Relaxed crystal structures

NaCuSn2 (Cmcm), relaxed in r2SCAN:
{"group": "Cmcm", "cell": {"a": 4.323, "b": 11.44, "c": 7.306}, "sites": [["Na", "4c", 0, 0.0564, 0.25], ["Cu", "4c", 0, 0.7911, 0.25], ["Sn", "8f", 0, 0.3543, 0.0454]]}

Er2CuCd (P4/mmm), relaxed in r2SCAN:
{"group": "P4/mmm", "cell": {"a": 3.463, "c": 7.446}, "sites": [["Er", "2g", 0, 0, 0.2217], ["Cu", "1c", 0.5, 0.5, 0], ["Cd", "1d", 0.5, 0.5, 0.5]]}

ZrRh2Cu (Fm-3m), relaxed in r2SCAN:
{"group": "Fm-3m", "cell": {"a": 6.217}, "sites": [["Zr", "4a", 0, 0, 0], ["Cu", "4b", 0.5, 0.5, 0.5], ["Rh", "8c", 0.25, 0.25, 0.25]]}

CuSbAs2 (I-42d), relaxed in r2SCAN:
{"group": "I-42d", "cell": {"a": 5.769, "c": 11.62}, "sites": [["Cu", "4a", 0, 0, 0], ["Sb", "4b", 0, 0, 0.5], ["As", "8d", 0.2065, 0.25, 0.125]]}

NaCuSn2 (Cmcm), relaxed in r2SCAN:
{"group": "Cmcm", "cell": {"a": 4.265, "b": 19.9, "c": 4.488}, "sites": [["Na", "4c", 0, 0.1106, 0.25], ["Cu", "4c", 0, 0.3289, 0.25], ["Sn", "4c", 0, 0.457, 0.25], ["Sn", "4c", 0, 0.7462, 0.25]]}

Er2CuCd (Fm-3m), relaxed in r2SCAN:
{"group": "Fm-3m", "cell": {"a": 7.114}, "sites": [["Cu", "4a", 0, 0, 0], ["Cd", "4b", 0.5, 0.5, 0.5], ["Er", "8c", 0.25, 0.25, 0.25]]}
